Relaxed crystal structures

InAlN2 (P21), relaxed in r2SCAN:
{"group": "P2_1", "cell": {"a": 5.698, "b": 5.317, "c": 6.697, "beta": 90.12}, "sites": [["In", "2a", 0.1605, 0, 0.2295], ["In", "2a", 0.3251, 0.4989, 0.4976], ["Al", "2a", 0.1752, 0.0041, 0.7602], ["Al", "2a", 0.3391, 0.5012, 0.0001], ["N", "2a", 0.1465, 0.4108, 0.2207], ["N", "2a", 0.1925, 0.3583, 0.7754], ["N", "2a", 0.3073, 0.9051, 0.5161], ["N", "2a", 0.3547, 0.8606, 0.9729]]}
